Relaxed structures from a DFT study of Ru on Mo's site in free-standing monolayer 2H-MoSe2

They can include metastable forms and reference structures, such as a clean host or a free molecule. Learned potentials proposed many of the starting structures, and made any amorphous part.

A slab (Mo35RuSe72, charge +2), relaxed in r2SCAN+rVV10:
108
Lattice="19.822 0 0 -9.911 17.1663 0 0 0 19" pbc="T T F"
Se 3.309 1.91 7.838
Se 6.61 1.911 7.84
Se 9.91 1.911 7.839
Se 13.211 1.911 7.839
Se 16.513 1.91 7.837
Se -1.652 4.77 7.84
Se 1.651 4.77 7.84
Se 4.96 4.769 7.84
Se 8.261 4.769 7.84
Se 11.561 4.769 7.84
Se 14.861 4.769 7.84
Se -3.307 7.625 7.843
Se 0 7.628 7.842
Se 3.307 7.626 7.843
Se 6.61 7.627 7.84
Se 9.911 7.627 7.84
Se 13.211 7.627 7.84
Se -4.96 10.489 7.842
Se -1.653 10.488 7.842
Se 1.654 10.489 7.842
Se 4.96 10.489 7.842
Se 8.261 10.485 7.84
Se 11.56 10.485 7.839
Se -6.606 13.35 7.839
Se 9.911 13.345 7.835
Se -3.304 13.351 7.841
Se 0 13.353 7.842
Se 3.305 13.352 7.841
Se 6.606 13.351 7.838
Se -4.953 16.211 7.838
Se -1.653 16.216 7.842
Se 1.653 16.217 7.842
Se 4.955 16.211 7.837
Se 0 1.889 7.87
Se -8.274 16.221 7.87
Se 8.275 16.222 7.87
Ru 0.001 0.001 9.5
Mo 3.306 0.001 9.501
Mo 6.602 0.006 9.501
Mo 9.911 0.006 9.5
Mo 13.221 0.006 9.499
Mo 16.517 0.002 9.5
Mo 1.654 2.861 9.501
Mo 4.956 2.862 9.501
Mo 8.26 2.863 9.5
Mo 11.562 2.862 9.5
Mo 14.865 2.861 9.5
Mo 18.168 2.86 9.501
Mo -0.001 5.716 9.502
Mo 3.306 5.713 9.501
Mo 6.609 5.721 9.501
Mo 9.911 5.721 9.5
Mo 13.212 5.721 9.5
Mo 16.515 5.713 9.501
Mo -1.654 8.579 9.501
Mo 1.653 8.579 9.501
Mo 4.961 8.58 9.501
Mo 8.261 8.581 9.5
Mo 11.561 8.581 9.5
Mo 14.861 8.58 9.5
Mo -3.308 11.444 9.5
Mo 0 11.444 9.5
Mo 3.308 11.444 9.5
Mo 6.616 11.446 9.5
Mo 9.911 11.443 9.5
Mo 13.206 11.444 9.5
Mo -4.96 14.307 9.5
Mo -1.654 14.308 9.5
Mo 1.654 14.308 9.499
Mo 4.96 14.309 9.499
Mo 8.261 14.303 9.5
Mo 11.562 14.303 9.5
Se 0 1.889 11.132
Se -8.274 16.221 11.131
Se 8.276 16.222 11.13
Se 3.31 1.91 11.165
Se 6.61 1.911 11.161
Se 9.911 1.91 11.16
Se 13.211 1.911 11.16
Se 16.512 1.91 11.164
Se -1.652 4.77 11.163
Se 1.651 4.77 11.163
Se 4.961 4.769 11.162
Se 8.261 4.769 11.161
Se 11.561 4.769 11.16
Se 14.861 4.769 11.161
Se -3.308 7.626 11.159
Se -0.001 7.628 11.16
Se 3.307 7.626 11.159
Se 6.61 7.627 11.161
Se 9.911 7.627 11.16
Se 13.211 7.627 11.161
Se -4.96 10.489 11.158
Se -1.654 10.489 11.158
Se 1.654 10.489 11.158
Se 4.96 10.489 11.158
Se 8.261 10.485 11.161
Se 11.56 10.485 11.16
Se -6.606 13.35 11.161
Se 9.911 13.345 11.164
Se -3.304 13.351 11.159
Se 0.001 13.353 11.158
Se 3.305 13.352 11.158
Se 6.606 13.351 11.161
Se -4.953 16.21 11.163
Se -1.652 16.216 11.158
Se 1.653 16.217 11.157
Se 4.954 16.211 11.161

A slab (Mo35RuSe72), relaxed in r2SCAN+rVV10:
108
Lattice="19.822 0 0 -9.911 17.1663 0 0 0 19" pbc="T T F"
Se 6.643 1.913 7.841
Se 9.927 1.908 7.84
Se 13.22 1.901 7.839
Se 16.531 1.882 7.845
Se 3.379 1.951 7.819
Se -1.629 4.726 7.839
Se 1.669 4.772 7.816
Se 4.979 4.796 7.841
Se 8.277 4.778 7.839
Se 11.575 4.77 7.841
Se 14.879 4.754 7.844
Se -3.302 7.613 7.843
Se -0.001 7.612 7.846
Se 3.305 7.632 7.837
Se 6.616 7.642 7.84
Se 9.919 7.639 7.841
Se 13.219 7.631 7.839
Se -4.969 10.5 7.843
Se -1.663 10.484 7.84
Se 1.638 10.481 7.841
Se 4.941 10.482 7.84
Se 8.256 10.498 7.84
Se 11.556 10.507 7.845
Se -0.015 13.344 7.841
Se 3.277 13.336 7.839
Se 6.567 13.324 7.842
Se -6.633 13.392 7.84
Se -3.32 13.359 7.846
Se 9.896 13.374 7.845
Se -4.944 16.225 7.817
Se -1.649 16.212 7.838
Se 1.638 16.204 7.84
Se 4.912 16.191 7.841
Se 8.154 16.151 7.798
Se 0.069 1.798 7.93
Se -8.32 16.326 7.931
Mo 3.405 0.091 9.497
Mo -1.631 2.824 9.498
Mo 14.875 2.841 9.498
Mo 1.782 2.903 9.496
Mo 5.003 2.888 9.496
Mo 8.286 2.87 9.497
Mo 11.577 2.861 9.498
Mo -3.286 5.696 9.497
Mo 0.014 5.693 9.496
Mo 3.304 5.733 9.496
Mo 6.629 5.74 9.497
Mo 9.925 5.73 9.497
Mo 13.226 5.721 9.497
Mo -1.656 8.574 9.496
Mo 1.651 8.576 9.497
Mo 4.954 8.583 9.498
Mo 8.266 8.595 9.498
Mo 11.568 8.592 9.497
Mo 14.865 8.582 9.497
Mo -3.313 11.445 9.497
Mo -0.013 11.436 9.498
Mo 3.288 11.434 9.5
Mo 6.593 11.429 9.5
Mo -6.62 11.472 9.498
Mo 9.898 11.461 9.499
Mo -8.28 14.34 9.499
Mo -4.974 14.332 9.497
Mo -1.659 14.308 9.498
Mo 1.636 14.296 9.5
Mo 4.92 14.285 9.501
Mo 8.203 14.302 9.501
Ru 9.648 17.015 9.499
Mo 6.577 17.118 9.5
Mo -3.294 17.16 9.497
Mo 0 17.164 9.498
Mo 3.284 17.161 9.5
Se 0.07 1.799 11.065
Se -3.302 7.613 11.15
Se -0.002 7.611 11.147
Se -3.32 13.358 11.148
Se -8.318 16.327 11.064
Se 6.643 1.913 11.151
Se 9.926 1.909 11.155
Se 13.22 1.902 11.159
Se 16.531 1.884 11.153
Se 3.38 1.951 11.173
Se -1.628 4.727 11.154
Se 1.669 4.772 11.176
Se 4.979 4.795 11.151
Se 8.276 4.778 11.154
Se 11.575 4.771 11.154
Se 14.879 4.755 11.151
Se 3.304 7.63 11.157
Se 6.616 7.641 11.155
Se 9.92 7.638 11.154
Se 13.219 7.631 11.154
Se -4.968 10.499 11.15
Se -1.664 10.483 11.154
Se 1.637 10.479 11.156
Se 4.941 10.481 11.159
Se 8.257 10.496 11.159
Se 11.558 10.507 11.152
Se -0.017 13.343 11.156
Se 3.276 13.335 11.162
Se 6.568 13.324 11.16
Se -6.631 13.392 11.155
Se 9.897 13.373 11.154
Se -4.944 16.225 11.177
Se -1.65 16.212 11.157
Se 1.637 16.204 11.159
Se 4.912 16.192 11.16
Se 8.155 16.152 11.202

A slab (Mo35RuSe72, net moment 2 μB), relaxed in r2SCAN+rVV10:
108
Lattice="19.822 0 0 -9.911 17.1663 0 0 0 19" pbc="T T F"
Se 3.322 1.91 7.838
Se 6.616 1.909 7.842
Se 9.912 1.909 7.841
Se 13.208 1.909 7.843
Se 16.501 1.909 7.839
Se -1.647 4.766 7.828
Se 1.647 4.765 7.828
Se 4.957 4.774 7.843
Se 8.261 4.771 7.842
Se 11.563 4.772 7.843
Se 14.865 4.774 7.844
Se -3.303 7.627 7.843
Se 0 7.624 7.846
Se 3.303 7.627 7.842
Se 6.609 7.633 7.841
Se 9.912 7.633 7.842
Se 13.214 7.632 7.842
Se -4.953 10.489 7.842
Se -1.65 10.486 7.841
Se 1.651 10.486 7.841
Se 4.953 10.489 7.842
Se 8.26 10.495 7.842
Se 11.563 10.495 7.843
Se -6.595 13.35 7.839
Se -3.295 13.346 7.842
Se 0.001 13.347 7.841
Se 3.296 13.346 7.842
Se 6.596 13.349 7.839
Se 9.911 13.361 7.845
Se -4.932 16.204 7.831
Se -1.645 16.211 7.841
Se 1.647 16.211 7.841
Se 4.933 16.204 7.833
Se 0 1.805 7.928
Se -8.231 16.214 7.859
Se 8.23 16.213 7.857
Mo 3.365 0.014 9.499
Mo 9.911 0 9.499
Mo 16.46 0.012 9.5
Mo 1.695 2.885 9.5
Mo 4.966 2.866 9.499
Mo 8.263 2.863 9.499
Mo 11.56 2.863 9.5
Mo 14.856 2.866 9.5
Mo 18.128 2.888 9.5
Mo -3.295 5.721 9.5
Mo 0 5.709 9.5
Mo 3.296 5.72 9.499
Mo 6.61 5.727 9.499
Mo 9.911 5.726 9.499
Mo 13.213 5.727 9.5
Mo -4.955 8.583 9.5
Mo -1.653 8.581 9.5
Mo 1.654 8.581 9.499
Mo 4.955 8.582 9.499
Mo 8.26 8.587 9.499
Mo 11.563 8.587 9.499
Mo -6.604 11.445 9.499
Mo -3.3 11.44 9.499
Mo 0 11.44 9.499
Mo 3.3 11.44 9.499
Mo 6.604 11.445 9.499
Mo 9.911 11.451 9.499
Mo -8.239 14.301 9.499
Mo -4.944 14.303 9.499
Mo -1.647 14.304 9.499
Mo 1.648 14.303 9.499
Mo 4.945 14.303 9.499
Mo 8.24 14.301 9.499
Ru 9.909 17.005 9.5
Mo -3.294 17.162 9.499
Mo 3.295 17.163 9.5
Se 0 1.806 11.072
Se -8.231 16.214 11.14
Se 8.23 16.212 11.142
Se 3.322 1.91 11.161
Se 6.616 1.909 11.156
Se 9.911 1.909 11.157
Se 13.207 1.909 11.157
Se 16.501 1.909 11.161
Se -1.647 4.767 11.172
Se 1.647 4.765 11.17
Se 4.958 4.774 11.155
Se 8.26 4.772 11.156
Se 11.562 4.772 11.156
Se 14.865 4.774 11.156
Se -3.303 7.627 11.157
Se 0.001 7.624 11.153
Se 3.303 7.627 11.156
Se 6.609 7.633 11.156
Se 9.911 7.633 11.156
Se 13.214 7.633 11.157
Se -4.953 10.489 11.156
Se -1.65 10.486 11.158
Se 1.651 10.486 11.158
Se 4.954 10.488 11.156
Se 8.26 10.495 11.155
Se 11.563 10.495 11.155
Se -6.595 13.35 11.159
Se -3.296 13.347 11.156
Se 0 13.347 11.157
Se 3.296 13.346 11.157
Se 6.596 13.349 11.159
Se 9.911 13.361 11.153
Se -4.932 16.204 11.167
Se -1.646 16.211 11.158
Se 1.646 16.211 11.158
Se 4.933 16.204 11.167

A slab (Mo35RuSe72, charge +1, net moment 1 μB), relaxed in r2SCAN+rVV10:
108
Lattice="19.822 0 0 -9.911 17.1663 0 0 0 19" pbc="T T F"
Se 3.301 1.896 7.842
Se 6.607 1.906 7.84
Se 9.904 1.91 7.84
Se 13.196 1.913 7.841
Se 16.482 1.927 7.832
Se 1.64 4.747 7.841
Se -1.659 4.776 7.827
Se 4.952 4.761 7.843
Se 8.254 4.77 7.841
Se 11.553 4.773 7.841
Se 14.852 4.781 7.841
Se -3.306 7.628 7.841
Se 0.002 7.621 7.844
Se 3.305 7.619 7.844
Se 6.607 7.629 7.841
Se 9.906 7.632 7.841
Se 13.208 7.634 7.84
Se -4.95 10.484 7.841
Se -1.645 10.484 7.841
Se 1.66 10.486 7.842
Se 4.965 10.494 7.844
Se 8.263 10.496 7.843
Se 11.563 10.49 7.84
Se -6.584 13.335 7.839
Se -3.289 13.342 7.84
Se 0.009 13.348 7.842
Se 3.311 13.353 7.845
Se 6.62 13.371 7.842
Se 9.919 13.358 7.842
Se -8.209 16.183 7.836
Se -4.93 16.2 7.839
Se -1.644 16.21 7.841
Se 1.651 16.214 7.841
Se 4.945 16.214 7.827
Se -0.032 1.845 7.898
Se 8.296 16.271 7.899
Mo 6.616 -0.001 9.5
Mo 9.911 0.002 9.5
Mo 13.212 0.001 9.5
Mo 16.458 0.038 9.501
Mo 1.645 2.841 9.5
Mo 4.953 2.851 9.5
Mo 8.253 2.862 9.5
Mo 11.55 2.866 9.5
Mo 14.842 2.874 9.5
Mo 18.106 2.893 9.5
Mo -0.007 5.706 9.5
Mo 3.296 5.705 9.5
Mo 6.603 5.721 9.5
Mo 9.903 5.726 9.5
Mo 13.203 5.73 9.499
Mo 16.515 5.722 9.499
Mo -1.651 8.577 9.499
Mo 1.656 8.576 9.499
Mo 4.959 8.58 9.5
Mo 8.257 8.586 9.5
Mo 11.558 8.587 9.5
Mo 14.864 8.581 9.499
Mo -6.603 11.436 9.5
Mo -3.297 11.438 9.499
Mo 0.007 11.439 9.499
Mo 3.311 11.443 9.5
Mo 6.618 11.458 9.5
Mo 9.918 11.45 9.5
Mo -8.229 14.301 9.5
Mo -4.938 14.295 9.5
Mo -1.643 14.301 9.499
Mo 1.657 14.307 9.5
Mo 4.965 14.318 9.5
Mo 8.273 14.32 9.501
Ru -9.77 17.084 9.501
Mo -6.589 17.142 9.5
Se -0.033 1.846 11.102
Se 8.296 16.271 11.102
Se 3.301 1.896 11.158
Se 6.607 1.906 11.16
Se 9.904 1.909 11.159
Se 13.196 1.913 11.158
Se 16.482 1.928 11.168
Se 1.64 4.747 11.158
Se -1.659 4.776 11.172
Se 4.952 4.761 11.157
Se 8.254 4.77 11.158
Se 11.553 4.773 11.158
Se 14.852 4.781 11.158
Se -3.306 7.628 11.158
Se 0.002 7.621 11.154
Se 3.305 7.619 11.155
Se 6.607 7.629 11.159
Se 9.906 7.632 11.158
Se 13.209 7.633 11.159
Se -4.949 10.484 11.158
Se -1.645 10.484 11.157
Se 1.659 10.485 11.157
Se 4.964 10.493 11.156
Se 8.263 10.495 11.157
Se 11.564 10.49 11.16
Se -6.584 13.335 11.161
Se -3.289 13.342 11.159
Se 0.009 13.347 11.157
Se 3.311 13.353 11.155
Se 6.619 13.371 11.159
Se 9.919 13.358 11.159
Se -8.208 16.183 11.165
Se -4.93 16.2 11.161
Se -1.644 16.21 11.158
Se 1.651 16.214 11.158
Se 4.944 16.214 11.173

A slab (Mo35RuSe72, charge +2), relaxed in HSE06:
108
Lattice="19.6876 0 0 -9.8438 17.05 0 0 0 19" pbc="T T F"
Se 3.287 1.898 7.845
Se 6.565 1.898 7.848
Se 9.843 1.898 7.847
Se 13.122 1.899 7.846
Se 16.402 1.898 7.843
Se -1.641 4.739 7.847
Se 1.64 4.741 7.847
Se 4.925 4.737 7.849
Se 8.204 4.737 7.848
Se 11.482 4.737 7.847
Se 14.761 4.737 7.847
Se -0.001 7.578 7.85
Se 6.565 7.576 7.848
Se 9.843 7.575 7.848
Se 13.122 7.576 7.847
Se -1.642 10.418 7.85
Se 1.643 10.418 7.85
Se 4.926 10.418 7.85
Se 8.205 10.415 7.847
Se 11.482 10.415 7.847
Se -6.559 13.259 7.846
Se -3.28 13.26 7.848
Se 0.001 13.262 7.849
Se 3.282 13.262 7.848
Se 6.561 13.261 7.844
Se 9.844 13.255 7.842
Se -4.918 16.1 7.846
Se -1.641 16.106 7.85
Se 1.642 16.107 7.849
Se 4.921 16.102 7.844
Se 0.002 1.877 7.877
Se -3.284 7.575 7.85
Se 3.284 7.575 7.851
Se -4.926 10.418 7.85
Se -8.216 16.111 7.876
Se 8.222 16.114 7.876
Ru 0.003 0.001 9.5
Mo 3.282 -0.001 9.501
Mo 6.558 0.005 9.501
Mo 9.844 0.006 9.5
Mo 13.132 0.006 9.499
Mo 16.408 0.001 9.499
Mo -1.639 2.84 9.501
Mo 1.641 2.842 9.502
Mo 4.922 2.842 9.502
Mo 8.203 2.844 9.501
Mo 11.484 2.843 9.5
Mo 14.766 2.842 9.5
Mo -0.001 5.68 9.502
Mo 3.282 5.676 9.502
Mo 6.564 5.683 9.502
Mo 9.843 5.683 9.501
Mo 13.123 5.683 9.501
Mo 16.404 5.676 9.501
Mo -1.643 8.522 9.501
Mo 1.642 8.522 9.501
Mo 4.927 8.523 9.501
Mo 8.205 8.524 9.501
Mo 11.482 8.523 9.5
Mo 14.761 8.522 9.501
Mo -3.285 11.366 9.501
Mo 0.001 11.367 9.5
Mo 3.286 11.368 9.5
Mo 6.571 11.37 9.5
Mo 9.843 11.367 9.5
Mo 13.117 11.368 9.5
Mo -8.203 14.208 9.5
Mo -4.924 14.21 9.5
Mo -1.641 14.211 9.5
Mo 1.644 14.212 9.499
Mo 4.927 14.212 9.499
Mo 8.205 14.21 9.499
Se 0.001 1.875 11.124
Se -8.218 16.111 11.124
Se 1.642 16.107 11.15
Se 8.222 16.113 11.122
Se 3.287 1.897 11.158
Se 6.565 1.898 11.154
Se 9.844 1.897 11.153
Se 13.122 1.898 11.153
Se 16.401 1.897 11.156
Se -1.641 4.739 11.156
Se 1.639 4.74 11.157
Se 4.926 4.737 11.155
Se 8.205 4.737 11.154
Se 11.483 4.737 11.153
Se 14.761 4.736 11.154
Se -3.285 7.575 11.152
Se -0.001 7.579 11.153
Se 3.284 7.576 11.152
Se 6.565 7.577 11.154
Se 9.844 7.575 11.154
Se 13.122 7.576 11.154
Se -4.926 10.418 11.151
Se -1.642 10.419 11.152
Se 1.643 10.42 11.152
Se 4.926 10.42 11.151
Se 8.205 10.416 11.153
Se 11.481 10.415 11.153
Se -6.559 13.259 11.154
Se -3.279 13.26 11.152
Se 0.002 13.263 11.151
Se 3.283 13.263 11.151
Se 6.561 13.262 11.154
Se 9.843 13.255 11.157
Se -4.918 16.1 11.156
Se -1.64 16.106 11.151
Se 4.921 16.102 11.154

A slab (Mo35RuSe72, charge +1, net moment 1 μB), relaxed in HSE06:
108
Lattice="19.6876 0 0 -9.8438 17.05 0 0 0 19" pbc="T T F"
Se 3.278 1.883 7.849
Se 6.562 1.893 7.847
Se 9.836 1.897 7.848
Se 13.105 1.901 7.849
Se 16.369 1.916 7.84
Se -1.648 4.746 7.833
Se 1.629 4.715 7.848
Se 8.197 4.738 7.848
Se 11.474 4.742 7.848
Se 14.75 4.75 7.849
Se -3.283 7.578 7.848
Se 6.562 7.578 7.848
Se 9.839 7.582 7.849
Se 13.119 7.583 7.848
Se -4.915 10.413 7.848
Se -1.633 10.413 7.849
Se 1.648 10.415 7.849
Se 11.485 10.421 7.847
Se -6.538 13.244 7.847
Se -3.265 13.251 7.847
Se 0.009 13.257 7.849
Se 6.575 13.281 7.848
Se 9.852 13.269 7.849
Se -8.147 16.07 7.839
Se -4.894 16.09 7.847
Se -1.632 16.1 7.848
Se 1.639 16.104 7.848
Se 4.909 16.104 7.833
Se -0.034 1.828 7.908
Se 4.918 4.729 7.85
Se 0.002 7.57 7.852
Se 3.282 7.568 7.851
Se 4.931 10.423 7.851
Se 8.207 10.426 7.851
Se 3.289 13.263 7.852
Se 8.243 16.165 7.908
Mo 6.572 -0.001 9.5
Mo 9.844 0.002 9.5
Mo 13.121 0.002 9.5
Mo 16.346 0.038 9.5
Mo 1.632 2.822 9.5
Mo 4.918 2.831 9.5
Mo 8.196 2.843 9.5
Mo 11.47 2.847 9.5
Mo 14.74 2.856 9.5
Mo 17.984 2.875 9.5
Mo -0.007 5.668 9.5
Mo 3.272 5.667 9.5
Mo 6.557 5.683 9.5
Mo 9.836 5.688 9.5
Mo 13.113 5.692 9.5
Mo 16.402 5.685 9.5
Mo -1.64 8.519 9.5
Mo 1.645 8.519 9.5
Mo 4.925 8.523 9.5
Mo 8.201 8.53 9.5
Mo 11.48 8.53 9.5
Mo 14.764 8.523 9.5
Mo -6.557 11.358 9.5
Mo -3.273 11.361 9.5
Mo 0.008 11.362 9.5
Mo 3.288 11.366 9.5
Mo 6.572 11.382 9.5
Mo 9.852 11.375 9.5
Mo -8.171 14.206 9.5
Mo -4.902 14.197 9.5
Mo -1.632 14.204 9.5
Mo 1.646 14.211 9.5
Mo 4.932 14.222 9.5
Mo 8.216 14.225 9.5
Ru -9.693 16.962 9.5
Mo -6.545 17.023 9.5
Se -0.034 1.828 11.092
Se 4.918 4.729 11.149
Se 0.002 7.57 11.148
Se 3.282 7.568 11.149
Se 4.931 10.423 11.149
Se 8.207 10.426 11.149
Se 3.289 13.263 11.148
Se 8.243 16.165 11.092
Se 3.278 1.883 11.151
Se 6.562 1.893 11.153
Se 9.836 1.897 11.152
Se 13.105 1.901 11.151
Se 16.369 1.916 11.16
Se -1.648 4.746 11.167
Se 1.629 4.715 11.152
Se 8.197 4.738 11.151
Se 11.474 4.742 11.152
Se 14.75 4.75 11.151
Se -3.283 7.578 11.151
Se 6.562 7.578 11.152
Se 9.839 7.582 11.151
Se 13.119 7.583 11.152
Se -4.915 10.413 11.152
Se -1.633 10.413 11.151
Se 1.648 10.415 11.151
Se 11.485 10.421 11.153
Se -6.538 13.244 11.153
Se -3.265 13.252 11.153
Se 0.009 13.257 11.151
Se 6.575 13.281 11.152
Se 9.852 13.269 11.151
Se -8.147 16.07 11.161
Se -4.894 16.09 11.153
Se -1.632 16.1 11.151
Se 1.639 16.104 11.151
Se 4.909 16.104 11.167

A slab (Mo35RuSe72), relaxed in HSE06:
108
Lattice="19.6876 0 0 -9.8438 17.05 0 0 0 19" pbc="T T F"
Se 3.363 1.941 7.831
Se 9.861 1.896 7.849
Se 13.13 1.888 7.847
Se -1.617 4.694 7.849
Se 1.659 4.738 7.829
Se 8.223 4.747 7.85
Se 3.282 7.579 7.847
Se 6.573 7.591 7.849
Se 13.13 7.58 7.849
Se -1.654 10.412 7.85
Se 1.624 10.408 7.849
Se 4.905 10.409 7.848
Se 8.201 10.427 7.847
Se 3.25 13.243 7.845
Se 6.518 13.23 7.847
Se -6.587 13.302 7.849
Se -0.018 13.253 7.849
Se 8.087 16.036 7.806
Se -4.91 16.118 7.829
Se -1.639 16.102 7.847
Se 1.623 16.094 7.848
Se 4.872 16.079 7.847
Se 0.07 1.777 7.945
Se 6.602 1.902 7.852
Se 16.419 1.87 7.853
Se 11.498 4.739 7.85
Se 14.779 4.722 7.854
Se 4.948 4.766 7.852
Se -3.279 7.562 7.854
Se -0.002 7.558 7.857
Se 9.854 7.588 7.85
Se -4.935 10.429 7.854
Se 11.479 10.437 7.854
Se -3.299 13.269 7.856
Se 9.829 13.284 7.854
Se -8.269 16.222 7.945
Mo 9.842 -0.002 9.5
Mo 3.38 0.097 9.5
Mo -1.619 2.807 9.5
Mo 11.5 2.842 9.5
Mo 14.774 2.821 9.5
Mo 1.773 2.878 9.5
Mo 4.974 2.872 9.5
Mo 8.233 2.852 9.5
Mo -3.262 5.658 9.5
Mo 0.013 5.652 9.5
Mo 3.284 5.695 9.5
Mo 6.586 5.704 9.5
Mo 9.86 5.693 9.5
Mo 13.138 5.684 9.5
Mo -4.923 8.524 9.5
Mo -1.645 8.516 9.5
Mo 1.639 8.516 9.5
Mo 4.92 8.524 9.5
Mo 8.211 8.538 9.5
Mo 11.491 8.536 9.5
Mo 6.546 11.35 9.5
Mo -6.575 11.396 9.5
Mo -3.291 11.367 9.5
Mo -0.015 11.358 9.5
Mo 3.263 11.355 9.5
Mo 9.831 11.384 9.5
Mo -8.222 14.244 9.5
Mo -4.942 14.235 9.5
Mo -1.648 14.211 9.5
Mo 1.622 14.198 9.5
Mo 4.882 14.185 9.5
Mo 8.141 14.201 9.5
Ru 9.57 16.892 9.5
Mo -3.269 17.046 9.5
Mo 3.259 17.044 9.5
Mo 6.526 17 9.5
Se 0.07 1.777 11.055
Se 6.602 1.902 11.149
Se 16.419 1.87 11.146
Se 11.498 4.739 11.149
Se 14.779 4.722 11.146
Se 4.948 4.766 11.149
Se -3.279 7.562 11.146
Se -0.002 7.558 11.144
Se 9.854 7.588 11.15
Se -4.935 10.429 11.147
Se 11.479 10.437 11.146
Se -3.299 13.269 11.144
Se 9.829 13.284 11.146
Se -8.269 16.222 11.055
Se 3.363 1.941 11.169
Se 9.861 1.896 11.151
Se 13.13 1.888 11.153
Se -1.617 4.694 11.151
Se 1.659 4.738 11.171
Se 8.223 4.747 11.15
Se 3.282 7.579 11.153
Se 6.573 7.591 11.151
Se 13.13 7.58 11.151
Se -1.653 10.412 11.15
Se 1.624 10.408 11.151
Se 4.905 10.409 11.152
Se 8.201 10.427 11.153
Se 3.25 13.243 11.155
Se 6.518 13.23 11.152
Se -6.587 13.302 11.151
Se -0.018 13.253 11.151
Se 8.087 16.036 11.194
Se -4.91 16.118 11.172
Se -1.639 16.102 11.153
Se 1.624 16.093 11.152
Se 4.872 16.079 11.152

A slab (Mo35RuSe72, net moment 2 μB), relaxed in HSE06:
108
Lattice="19.6876 0 0 -9.8438 17.05 0 0 0 19" pbc="T T F"
Se 3.301 1.896 7.847
Se 9.844 1.897 7.849
Se 16.386 1.896 7.847
Se -1.636 4.735 7.835
Se 1.636 4.734 7.835
Se -3.281 7.576 7.85
Se 3.28 7.576 7.85
Se 6.564 7.582 7.849
Se 13.124 7.582 7.849
Se -4.919 10.418 7.85
Se -1.639 10.415 7.849
Se 1.639 10.415 7.849
Se 4.919 10.418 7.85
Se -6.549 13.258 7.847
Se -3.273 13.256 7.85
Se 0 13.257 7.849
Se 3.273 13.256 7.849
Se 6.549 13.259 7.847
Se -4.896 16.094 7.84
Se -1.634 16.101 7.848
Se 1.634 16.101 7.848
Se 4.896 16.094 7.84
Se 0 1.785 7.938
Se 6.571 1.897 7.85
Se 13.116 1.897 7.85
Se 4.924 4.744 7.852
Se 8.204 4.741 7.85
Se 11.483 4.741 7.85
Se 14.764 4.744 7.851
Se 0 7.572 7.854
Se 9.844 7.583 7.85
Se 8.203 10.425 7.851
Se 11.484 10.425 7.851
Se 9.844 13.272 7.854
Se -8.171 16.104 7.865
Se 8.172 16.104 7.865
Mo 3.342 0.012 9.5
Mo 9.844 0.001 9.5
Mo 16.345 0.011 9.5
Mo 4.934 2.849 9.5
Mo 8.207 2.845 9.5
Mo 11.48 2.845 9.5
Mo 14.754 2.849 9.5
Mo 1.683 2.867 9.5
Mo 18.005 2.868 9.5
Mo -3.274 5.684 9.5
Mo 0 5.67 9.5
Mo 3.274 5.683 9.5
Mo 6.565 5.69 9.5
Mo 9.844 5.688 9.5
Mo 13.123 5.69 9.5
Mo -4.921 8.525 9.5
Mo -1.642 8.523 9.5
Mo 1.642 8.523 9.5
Mo 4.921 8.525 9.5
Mo 8.203 8.531 9.5
Mo 11.484 8.531 9.5
Mo -6.558 11.368 9.5
Mo -3.277 11.363 9.5
Mo 0 11.363 9.5
Mo 3.277 11.363 9.5
Mo 6.558 11.368 9.5
Mo 9.844 11.375 9.5
Mo -8.18 14.206 9.5
Mo -4.911 14.206 9.5
Mo -1.636 14.207 9.5
Mo 1.636 14.207 9.5
Mo 4.91 14.206 9.5
Mo 8.181 14.206 9.5
Ru 9.844 16.879 9.5
Mo -3.271 17.047 9.5
Mo 3.27 17.047 9.5
Se 0 1.785 11.062
Se 6.571 1.897 11.15
Se 13.116 1.897 11.15
Se 4.924 4.744 11.149
Se 8.204 4.741 11.15
Se 11.483 4.741 11.15
Se 14.764 4.744 11.148
Se 0 7.572 11.146
Se 9.844 7.583 11.15
Se 8.203 10.425 11.149
Se 11.484 10.425 11.149
Se 9.844 13.272 11.146
Se -8.171 16.104 11.134
Se 8.172 16.104 11.134
Se 3.301 1.896 11.153
Se 9.844 1.897 11.151
Se 16.386 1.896 11.153
Se -1.636 4.735 11.165
Se 1.636 4.734 11.165
Se -3.281 7.576 11.15
Se 3.28 7.576 11.15
Se 6.564 7.582 11.151
Se 13.124 7.582 11.151
Se -4.919 10.418 11.15
Se -1.639 10.415 11.151
Se 1.639 10.415 11.151
Se 4.919 10.418 11.15
Se -6.549 13.258 11.153
Se -3.273 13.256 11.15
Se 0 13.257 11.151
Se 3.273 13.256 11.15
Se 6.549 13.259 11.153
Se -4.896 16.094 11.16
Se -1.634 16.101 11.152
Se 1.634 16.101 11.151
Se 4.896 16.094 11.16
